Relaxed structures from a DFT study of N2O adsorbed on Si(111), with one CH3 on each top Si atom

They can include metastable forms and reference structures, such as a clean host or a free molecule. Learned potentials proposed many of the starting structures, and made any amorphous part.

A slab (C9H36N2OSi54), relaxed in r2SCAN+rVV10 with the first 27 atoms held:
102
Lattice="11.531 0 0 -5.7655 9.9862 0 0 0 28" pbc="T T F"
H 1.919 1.111 5
H 5.762 1.111 5
H 9.606 1.111 5
H -0.003 4.44 5
H 3.841 4.44 5
H 7.684 4.44 5
H -1.925 7.769 5
H 1.919 7.769 5
H 5.762 7.769 5
Si 1.922 1.11 6.495
Si 5.766 1.11 6.495
Si 9.609 1.11 6.495
Si 0 4.438 6.495
Si 3.844 4.438 6.495
Si 7.687 4.438 6.495
Si -1.922 7.767 6.495
Si 1.922 7.767 6.495
Si 5.766 7.767 6.495
Si 0 0 7.28
Si 3.844 0 7.28
Si 7.687 0 7.28
Si -1.922 3.329 7.28
Si 1.922 3.329 7.28
Si 5.766 3.329 7.28
Si -3.844 6.657 7.28
Si 0 6.657 7.28
Si 3.844 6.657 7.28
Si 0 0 9.629
Si 3.843 0 9.629
Si 7.687 0 9.629
Si -1.922 3.329 9.629
Si 1.921 3.329 9.629
Si 5.766 3.329 9.629
Si -3.844 6.657 9.629
Si -0.001 6.657 9.629
Si 3.844 6.658 9.629
Si 0.001 2.219 10.415
Si 3.844 2.219 10.413
Si 7.688 2.219 10.414
Si -1.922 5.547 10.415
Si 1.922 5.548 10.415
Si 5.766 5.548 10.415
Si -3.843 8.876 10.415
Si 0 8.876 10.414
Si 3.844 8.876 10.415
Si 0.001 2.219 12.765
Si 3.845 2.219 12.762
Si 7.69 2.22 12.764
Si -1.921 5.547 12.765
Si 1.922 5.547 12.765
Si 5.766 5.547 12.765
Si -3.843 8.874 12.765
Si 0 8.874 12.763
Si 3.844 8.875 12.765
Si 5.769 1.108 13.548
Si 1.924 1.108 13.553
Si 9.611 1.108 13.556
Si 0.001 4.438 13.557
Si 3.844 4.438 13.555
Si 7.688 4.438 13.557
Si -1.921 7.766 13.558
Si 1.922 7.766 13.556
Si 5.766 7.766 13.557
C 1.928 1.108 15.46
C 5.751 1.103 15.454
C 9.611 1.11 15.462
C 0.005 4.438 15.463
C 3.847 4.439 15.459
C 7.689 4.436 15.463
C -1.92 7.764 15.463
C 1.92 7.769 15.463
C 5.768 7.767 15.463
H 2.526 0.279 15.845
H 4.731 0.96 15.813
H 2.344 2.041 15.846
H 4.241 5.379 15.85
H 6.365 0.294 15.854
H 10.216 0.29 15.854
H 0.915 1.002 15.854
H 8.598 0.997 15.853
H 6.125 2.047 15.856
H 10.02 2.044 15.851
H 0.614 3.621 15.853
H 4.467 3.631 15.851
H 8.295 3.615 15.852
H -1.007 4.321 15.855
H 2.839 4.308 15.857
H 6.677 4.322 15.855
H 0.41 5.373 15.852
H 8.098 5.369 15.854
H -1.319 6.94 15.852
H 2.523 6.949 15.856
H 6.373 6.947 15.854
H -2.933 7.655 15.855
H 0.907 7.659 15.853
H 4.755 7.654 15.855
H -1.509 8.694 15.859
H 2.33 8.703 15.851
H 6.177 8.701 15.853
O 3.854 0.018 18.308
N 3.865 1.196 18.372
N 3.877 2.321 18.427

A slab (C9H36N2OSi54), relaxed in r2SCAN+rVV10 with the first 27 atoms held:
102
Lattice="11.531 0 0 -5.7655 9.9862 0 0 0 28" pbc="T T F"
H 1.919 1.111 5
H 5.762 1.111 5
H 9.606 1.111 5
H -0.003 4.44 5
H 3.841 4.44 5
H 7.684 4.44 5
H -1.925 7.769 5
H 1.919 7.769 5
H 5.762 7.769 5
Si 1.922 1.11 6.495
Si 5.766 1.11 6.495
Si 9.609 1.11 6.495
Si 0 4.438 6.495
Si 3.844 4.438 6.495
Si 7.687 4.438 6.495
Si -1.922 7.767 6.495
Si 1.922 7.767 6.495
Si 5.766 7.767 6.495
Si 0 0 7.28
Si 3.844 0 7.28
Si 7.687 0 7.28
Si -1.922 3.329 7.28
Si 1.922 3.329 7.28
Si 5.766 3.329 7.28
Si -3.844 6.657 7.28
Si 0 6.657 7.28
Si 3.844 6.657 7.28
Si -0.001 0.001 9.629
Si 3.843 0 9.629
Si 7.687 0.001 9.629
Si -1.923 3.33 9.629
Si 1.921 3.329 9.629
Si 5.765 3.329 9.629
Si -3.844 6.658 9.629
Si -0.001 6.658 9.629
Si 3.843 6.658 9.629
Si -0.001 2.219 10.415
Si 3.843 2.219 10.413
Si 7.687 2.22 10.414
Si -1.922 5.548 10.415
Si 1.922 5.548 10.414
Si 5.766 5.548 10.413
Si -3.844 8.876 10.414
Si 0 8.877 10.415
Si 3.843 8.877 10.415
Si -0.001 2.219 12.764
Si 3.841 2.219 12.762
Si 7.687 2.219 12.764
Si -1.923 5.547 12.765
Si 1.918 5.549 12.764
Si 5.766 5.548 12.763
Si -3.845 8.876 12.764
Si -0.002 8.877 12.766
Si 3.843 8.876 12.765
Si 3.842 4.44 13.547
Si 1.921 1.108 13.555
Si 5.765 1.11 13.554
Si 9.609 1.109 13.556
Si -0.001 4.437 13.557
Si 7.687 4.438 13.557
Si -1.923 7.766 13.557
Si 1.921 7.768 13.556
Si 5.765 7.766 13.556
C 1.92 1.109 15.46
C 5.767 1.117 15.462
C 9.609 1.11 15.462
C 0.005 4.439 15.463
C 3.861 4.425 15.454
C 7.691 4.44 15.462
C -1.921 7.77 15.463
C 1.924 7.766 15.462
C 5.766 7.763 15.462
H 0.908 0.984 15.85
H 6.194 2.047 15.842
H 4.492 3.608 15.808
H 2.534 0.298 15.855
H 6.361 0.29 15.855
H 10.215 0.29 15.853
H 4.753 1.02 15.853
H 8.597 0.995 15.853
H 2.316 2.046 15.853
H 10.017 2.044 15.853
H 0.612 3.62 15.853
H 8.291 3.618 15.855
H -1.006 4.324 15.857
H 2.858 4.28 15.86
H 6.68 4.334 15.859
H 0.412 5.374 15.851
H 4.261 5.359 15.853
H 8.106 5.372 15.851
H 2.529 6.946 15.851
H 6.372 6.943 15.851
H -1.312 6.954 15.854
H 4.754 7.647 15.852
H -2.933 7.653 15.855
H 0.912 7.652 15.854
H -1.518 8.707 15.851
H 2.333 8.7 15.853
H 6.173 8.697 15.854
O 3.731 2.225 18.267
N 4.748 2.81 18.389
N 5.719 3.369 18.498

A slab (C9H36N2OSi54), relaxed in r2SCAN+rVV10 with the first 27 atoms held:
102
Lattice="11.531 0 0 -5.7655 9.9862 0 0 0 28" pbc="T T F"
H 1.919 1.111 5
H 5.762 1.111 5
H 9.606 1.111 5
H -0.003 4.44 5
H 3.841 4.44 5
H 7.684 4.44 5
H -1.925 7.769 5
H 1.919 7.769 5
H 5.762 7.769 5
Si 1.922 1.11 6.495
Si 5.766 1.11 6.495
Si 9.609 1.11 6.495
Si 0 4.438 6.495
Si 3.844 4.438 6.495
Si 7.687 4.438 6.495
Si -1.922 7.767 6.495
Si 1.922 7.767 6.495
Si 5.766 7.767 6.495
Si 0 0 7.28
Si 3.844 0 7.28
Si 7.687 0 7.28
Si -1.922 3.329 7.28
Si 1.922 3.329 7.28
Si 5.766 3.329 7.28
Si -3.844 6.657 7.28
Si 0 6.657 7.28
Si 3.844 6.657 7.28
Si -0.001 0.001 9.629
Si 3.843 0.001 9.628
Si 7.687 0.001 9.629
Si -1.922 3.329 9.629
Si 1.921 3.329 9.628
Si 5.765 3.329 9.629
Si -3.844 6.658 9.629
Si -0.001 6.658 9.628
Si 3.843 6.658 9.629
Si 0 2.219 10.415
Si 3.843 2.22 10.414
Si 7.688 2.22 10.414
Si -1.922 5.548 10.414
Si 1.922 5.548 10.413
Si 5.765 5.548 10.415
Si -3.844 8.877 10.414
Si 0 8.877 10.412
Si 3.844 8.877 10.414
Si 0 2.219 12.765
Si 3.843 2.219 12.764
Si 7.687 2.219 12.764
Si -1.922 5.546 12.764
Si 1.921 5.546 12.763
Si 5.765 5.547 12.765
Si -3.844 8.877 12.764
Si 0 8.878 12.761
Si 3.846 8.878 12.764
Si 1.924 7.767 13.548
Si 1.922 1.109 13.555
Si 5.765 1.11 13.554
Si 9.609 1.11 13.556
Si 0 4.438 13.557
Si 3.843 4.438 13.555
Si 7.688 4.438 13.556
Si -1.921 7.766 13.551
Si 5.766 7.766 13.555
C 1.925 1.11 15.462
C 5.767 1.113 15.459
C 9.609 1.109 15.462
C 0.001 4.436 15.462
C 3.841 4.442 15.461
C 7.689 4.441 15.462
C -1.916 7.769 15.459
C 1.903 7.763 15.454
C 5.766 7.769 15.461
H 6.166 2.051 15.849
H 4.248 5.377 15.85
H -1.317 6.942 15.845
H 0.882 7.621 15.811
H -1.501 8.704 15.842
H 2.534 0.292 15.852
H 6.381 0.301 15.852
H 10.214 0.288 15.852
H 0.914 0.993 15.854
H 4.758 0.988 15.855
H 8.597 0.994 15.853
H 2.331 2.045 15.851
H 10.017 2.042 15.853
H 0.602 3.612 15.851
H 4.447 3.624 15.855
H 8.294 3.621 15.853
H -1.012 4.325 15.854
H 2.828 4.329 15.851
H 6.677 4.328 15.854
H 0.412 5.365 15.858
H 8.099 5.375 15.851
H 6.37 6.949 15.853
H 2.516 6.954 15.856
H -2.928 7.663 15.854
H 4.753 7.655 15.851
H 2.277 8.707 15.856
H 6.173 8.703 15.85
O -0.002 6.703 18.314
N -0.022 7.88 18.382
N -0.041 9.005 18.442

A slab (C9H36N2OSi54), relaxed in r2SCAN+rVV10 with the first 27 atoms held:
102
Lattice="11.531 0 0 -5.7655 9.9862 0 0 0 28" pbc="T T F"
H 1.919 1.111 5
H 5.762 1.111 5
H 9.606 1.111 5
H -0.003 4.44 5
H 3.841 4.44 5
H 7.684 4.44 5
H -1.925 7.769 5
H 1.919 7.769 5
H 5.762 7.769 5
Si 1.922 1.11 6.495
Si 5.766 1.11 6.495
Si 9.609 1.11 6.495
Si 0 4.438 6.495
Si 3.844 4.438 6.495
Si 7.687 4.438 6.495
Si -1.922 7.767 6.495
Si 1.922 7.767 6.495
Si 5.766 7.767 6.495
Si 0 0 7.28
Si 3.844 0 7.28
Si 7.687 0 7.28
Si -1.922 3.329 7.28
Si 1.922 3.329 7.28
Si 5.766 3.329 7.28
Si -3.844 6.657 7.28
Si 0 6.657 7.28
Si 3.844 6.657 7.28
Si -0.001 0.001 9.628
Si 3.843 0 9.628
Si 7.687 0.001 9.629
Si -1.923 3.33 9.628
Si 1.921 3.33 9.629
Si 5.766 3.33 9.629
Si -0.001 6.658 9.629
Si 3.843 6.658 9.629
Si 7.686 6.657 9.628
Si -0.001 2.22 10.412
Si 3.844 2.22 10.412
Si 7.687 2.219 10.415
Si -1.922 5.549 10.415
Si 1.922 5.549 10.415
Si 5.765 5.548 10.415
Si -3.844 8.876 10.412
Si 0 8.877 10.414
Si 3.844 8.877 10.414
Si -0.002 2.221 12.76
Si 3.846 2.221 12.761
Si 7.688 2.22 12.766
Si -1.923 5.549 12.765
Si 1.92 5.548 12.765
Si 5.765 5.548 12.766
Si -3.844 8.875 12.76
Si -0.001 8.876 12.764
Si 3.843 8.877 12.764
Si 1.923 1.11 13.541
Si 5.766 1.109 13.555
Si 9.611 1.11 13.556
Si -0.001 4.439 13.556
Si 3.842 4.439 13.555
Si 7.687 4.438 13.557
Si -1.923 7.768 13.556
Si 1.921 7.768 13.555
Si 5.766 7.768 13.555
C 1.904 1.105 15.446
C 5.762 1.112 15.461
C 9.614 1.108 15.463
C -0.001 4.44 15.461
C 3.84 4.435 15.462
C 7.688 4.438 15.463
C -1.924 7.772 15.462
C 1.922 7.771 15.461
C 5.768 7.77 15.462
H 2.506 0.288 15.846
H 10.206 0.276 15.85
H 0.88 0.983 15.805
H 4.748 0.998 15.849
H 2.292 2.044 15.847
H 2.826 4.32 15.85
H 2.326 8.707 15.849
H 6.366 0.293 15.855
H 8.6 1.007 15.855
H 6.168 2.047 15.851
H 10.036 2.034 15.858
H 0.603 3.622 15.857
H 4.445 3.615 15.852
H 8.295 3.62 15.854
H -1.013 4.325 15.853
H 6.676 4.323 15.854
H 0.405 5.375 15.851
H 4.246 5.369 15.855
H 8.095 5.373 15.853
H 6.371 6.949 15.854
H -1.318 6.955 15.856
H 2.53 6.954 15.854
H -2.937 7.658 15.854
H 0.91 7.653 15.852
H 4.756 7.661 15.854
H -1.519 8.708 15.851
H 6.181 8.703 15.85
O 0.29 2.137 18.322
N 0.839 1.12 18.558
N 1.364 0.149 18.778

A slab (C9H36N2OSi54), relaxed in r2SCAN+rVV10 with the first 27 atoms held:
102
Lattice="11.531 0 0 -5.7655 9.9862 0 0 0 28" pbc="T T F"
H 1.919 1.111 5
H 5.762 1.111 5
H 9.606 1.111 5
H -0.003 4.44 5
H 3.841 4.44 5
H 7.684 4.44 5
H -1.925 7.769 5
H 1.919 7.769 5
H 5.762 7.769 5
Si 1.922 1.11 6.495
Si 5.766 1.11 6.495
Si 9.609 1.11 6.495
Si 0 4.438 6.495
Si 3.844 4.438 6.495
Si 7.687 4.438 6.495
Si -1.922 7.767 6.495
Si 1.922 7.767 6.495
Si 5.766 7.767 6.495
Si 0 0 7.28
Si 3.844 0 7.28
Si 7.687 0 7.28
Si -1.922 3.329 7.28
Si 1.922 3.329 7.28
Si 5.766 3.329 7.28
Si -3.844 6.657 7.28
Si 0 6.657 7.28
Si 3.844 6.657 7.28
Si 0.001 0 9.629
Si 3.84 0.005 9.633
Si 7.687 -0.001 9.628
Si -1.922 3.328 9.629
Si 1.925 3.324 9.63
Si 5.767 3.325 9.631
Si -3.845 6.659 9.631
Si -0.009 6.663 9.62
Si 3.848 6.659 9.627
Si 0.001 2.219 10.415
Si 3.848 2.223 10.436
Si 7.689 2.217 10.418
Si -1.923 5.547 10.412
Si 5.766 5.542 10.418
Si 1.916 5.552 10.381
Si -3.845 8.878 10.423
Si -0.002 8.878 10.411
Si 3.846 8.877 10.413
Si 1.883 5.572 12.718
Si 0.002 2.218 12.765
Si 3.853 2.213 12.801
Si 7.689 2.214 12.768
Si -1.929 5.55 12.761
Si 5.776 5.549 12.774
Si -3.845 8.88 12.777
Si -0.006 8.883 12.757
Si 3.846 8.875 12.761
Si -0.004 4.439 13.544
Si 3.803 4.471 13.477
Si 1.917 7.775 13.541
Si 1.92 1.111 13.572
Si 5.78 1.101 13.581
Si 9.614 1.106 13.557
Si 7.697 4.428 13.565
Si -1.921 7.766 13.557
Si 5.764 7.764 13.561
O 3.584 4.643 15.177
C 0.066 4.456 15.444
C 1.944 7.721 15.444
C 5.838 1.013 15.478
C 1.922 1.114 15.476
C 9.627 1.087 15.462
C 7.769 4.416 15.463
C 5.743 7.691 15.463
C -1.919 7.764 15.462
H 6.425 0.15 15.798
H 10.219 0.25 15.835
H 8.45 3.636 15.807
H 0.773 3.703 15.797
H 0.406 5.428 15.806
H 2.51 6.846 15.769
H 6.404 6.9 15.822
H 4.734 7.465 15.815
H 2.55 0.311 15.865
H 4.834 0.921 15.895
H 0.914 0.977 15.871
H 8.616 0.99 15.861
H 6.276 1.916 15.901
H 10.06 2.007 15.861
H 2.313 2.058 15.859
H -0.91 4.25 15.885
H 6.788 4.212 15.892
H 8.128 5.37 15.851
H -1.322 6.938 15.852
H 0.935 7.649 15.854
H -2.933 7.658 15.851
H 2.415 8.614 15.859
H 6.064 8.632 15.912
H -1.504 8.694 15.853
N 4.431 3.769 15.951
N 4.312 3.883 17.155
H 2.38 4.716 17.316
H 3.709 5.865 17.47
C 3.383 4.854 17.725
H 3.384 4.723 18.803
